Relaxed surfaces of HfZrB4 (P6/mmm)

Miller indices refer to the conventional cell with roughly a = 3.2 Å, c = 7.0 Å. A slab's termination, or an adsorbate's site, needn't be the most stable one. Unless it was free, the lattice is the bulk crystal's, which may come from another functional.

A (10-12) slab (20 B, 5 Hf and 5 Zr atoms), relaxed in r2SCAN:
30
Lattice="3.1521 0 0 0 8.9008 0 0 0 24.377" pbc="T T F"
B 1.576 0.933 7.629
B 0 5.436 7.662
Zr 0 2.806 7.856
Hf 1.576 7.249 7.884
B 0 0.313 8.134
B 1.576 4.813 8.188
B 0 8.051 9.639
B 1.576 3.643 9.659
Zr 1.576 1.109 10.063
Hf 0 5.556 10.067
B 1.576 7.482 10.348
B 0 3.073 10.369
B 0 1.958 11.847
B 1.576 6.363 11.821
Hf 1.576 3.878 12.189
Zr 0 8.328 12.189
B 0 5.797 12.53
B 1.576 1.392 12.556
B 1.576 0.273 14.029
B 0 4.683 14.008
Hf 0 2.199 14.311
Zr 1.576 6.646 14.314
B 1.576 4.113 14.718
B 0 8.605 14.738
B 1.576 2.942 16.19
B 0 7.442 16.243
Hf 1.576 0.506 16.493
Zr 0 4.949 16.521
B 0 2.319 16.715
B 1.576 6.822 16.748

A (11-24) slab (36 B, 9 Hf and 9 Zr atoms), relaxed in r2SCAN:
54
Lattice="5.4595 0 0 0 9.4424 0 0 0 24.4243" pbc="T T F"
Zr 2.73 3.743 7.557
Hf 2.73 8.44 7.587
B 1.896 1.368 7.657
B 3.563 1.368 7.657
B 1.89 6.148 7.685
B 3.57 6.148 7.685
B 0.913 0.244 8.594
B 4.547 0.244 8.594
Zr 0 2.625 8.64
B 0.92 5.01 8.634
B 4.54 5.01 8.634
Hf 0 7.34 8.647
B 1.825 8.645 9.848
B 3.635 8.645 9.848
Zr 2.73 1.581 9.931
B 1.825 3.962 9.869
B 3.635 3.962 9.869
Hf 2.73 6.295 9.936
Zr 0 0.507 11.03
B 0.905 2.895 11.031
B 4.554 2.895 11.031
Hf 0 5.228 11.029
B 0.906 7.574 10.999
B 4.554 7.574 10.999
B 1.815 1.841 12.228
B 3.645 1.841 12.228
Hf 2.73 4.181 12.212
B 1.815 6.522 12.196
B 3.645 6.522 12.196
Zr 2.73 8.902 12.212
B 0.906 0.788 13.426
B 4.554 0.788 13.426
Hf 0 3.135 13.396
B 0.905 5.467 13.393
B 4.554 5.467 13.393
Zr 0 7.855 13.395
Hf 2.73 2.068 14.489
Zr 2.73 6.781 14.493
B 1.825 4.401 14.555
B 3.635 4.401 14.555
B 1.825 9.16 14.577
B 3.635 9.16 14.577
Hf 0 1.022 15.777
B 0.92 3.353 15.79
B 4.54 3.353 15.79
Zr 0 5.737 15.784
B 0.913 8.118 15.83
B 4.547 8.118 15.83
B 1.89 2.215 16.739
B 3.57 2.215 16.739
B 1.896 6.994 16.767
B 3.563 6.994 16.767
Hf 2.73 9.365 16.837
Zr 2.73 4.619 16.867

A (10-13) slab (48 B, 12 Hf and 12 Zr atoms), relaxed in r2SCAN:
72
Lattice="3.1521 0 0 0 21.5854 0 0 0 25.6681" pbc="T T F"
Zr 0 2.501 7.585
B 0 4.933 7.837
B 1.576 15.72 7.914
B 1.576 4.251 8.254
Hf 1.576 6.685 8.434
B 0 15.024 8.355
Hf 0 17.414 8.372
B 0 19.957 8.644
B 1.576 9.233 8.675
B 0 8.537 9.048
B 1.576 19.291 9.016
Zr 1.576 0.232 9.236
Zr 0 11.035 9.248
B 1.576 2.797 9.449
B 0 13.581 9.435
B 0 2.08 9.999
B 1.576 12.877 9.972
Hf 0 4.594 10.228
Hf 1.576 15.346 10.223
B 0 7.105 10.298
B 1.576 17.879 10.273
B 1.576 6.409 10.886
B 0 17.191 10.861
Zr 1.576 8.943 11.09
Zr 0 19.734 11.069
B 0 0.688 11.199
B 1.576 11.496 11.18
B 1.576 -0.002 11.78
B 0 10.796 11.772
Hf 1.576 2.501 11.948
Hf 0 13.29 11.95
B 1.576 5.02 12.107
B 0 15.802 12.082
B 0 4.317 12.682
B 1.576 15.103 12.668
Zr 0 6.872 12.848
Zr 1.576 17.657 12.82
B 0 9.426 13
B 1.576 20.211 12.986
B 1.576 8.727 13.586
B 0 19.509 13.562
Hf 0 0.443 13.72
Hf 1.576 11.239 13.718
B 0 2.946 13.888
B 1.576 13.733 13.896
B 1.576 2.256 14.469
B 0 13.033 14.489
Zr 1.576 4.795 14.599
Zr 0 15.586 14.578
B 1.576 7.338 14.808
B 0 18.12 14.782
B 0 6.65 15.395
Hf 0 9.183 15.445
B 1.576 17.424 15.37
Hf 1.576 19.935 15.44
B 1.576 0.863 15.67
B 0 11.651 15.696
B 0 0.147 16.219
B 1.576 10.948 16.233
Zr 0 2.711 16.433
Zr 1.576 13.494 16.42
B 1.576 15.992 16.62
B 0 5.238 16.652
B 1.576 4.572 17.024
B 0 15.296 16.993
Hf 0 17.844 17.234
Hf 1.576 7.115 17.296
B 1.576 9.505 17.313
B 0 20.278 17.414
B 0 8.809 17.755
B 1.576 19.596 17.831
Zr 1.576 0.442 18.083

A (20-23) slab (36 B, 9 Hf and 9 Zr atoms), relaxed in r2SCAN with the first 21 atoms held:
54
Lattice="3.1521 0 0 1.576 16.2706 0 0 0 25.7828" pbc="T T F"
B 1.576 10.197 11.038
Hf 3.152 12.149 11.122
B 1.576 14.101 11.206
B 3.152 5.737 11.599
Zr 1.576 7.738 11.712
B 3.152 9.739 11.824
B 1.576 1.374 12.218
Hf 3.152 3.326 12.302
B 1.576 5.279 12.386
B 1.576 13.185 12.779
Zr 3.152 15.186 12.891
B 3.152 0.916 13.004
B 3.152 8.823 13.397
Hf 1.576 10.775 13.481
B 3.152 12.727 13.565
B 1.576 4.363 13.958
Zr 3.152 6.364 14.071
B 1.576 8.365 14.183
B 0 0 14.576
Hf 1.576 1.953 14.66
B 3.152 3.905 14.745
B 1.576 4.235 7.619
Hf 3.152 6.002 7.66
Zr 1.576 1.681 8.164
B 3.152 3.697 8.229
B 1.576 16.061 8.173
B 3.152 11.686 8.771
Hf 1.576 13.538 8.772
B 3.152 15.507 8.751
B 1.576 7.118 9.244
Zr 3.152 9.166 9.367
B 1.576 11.149 9.389
B 3.152 2.746 9.837
Hf 1.576 4.716 9.986
B 3.152 6.666 10.006
B 3.152 14.564 10.408
Zr 3.152 0.292 10.565
B 1.576 2.278 10.612
B 3.152 11.814 15.179
Zr 1.576 13.813 15.216
B 3.152 15.821 15.368
B 1.576 7.373 15.806
Hf 3.152 9.336 15.861
B 1.576 11.36 15.96
B 3.152 2.961 16.385
B 3.152 6.861 16.432
Zr 1.576 4.973 16.452
Hf 3.152 0.593 17.014
B 1.576 2.409 16.999
B 3.152 14.92 16.998
B 1.576 10.437 17.612
Zr 3.152 12.563 17.646
B 1.576 14.403 17.594
B 3.152 10.2 18.041
